Relaxed crystal structures

V4Cr5 (I4/mmm), relaxed in PBEsol:
{"group": "I4/mmm", "cell": {"a": 8.627, "c": 2.863}, "sites": [["V", "8i", 0.3265, 0, 0], ["Cr", "2a", 0, 0, 0], ["Cr", "8h", 0.3341, 0.3341, 0]]}
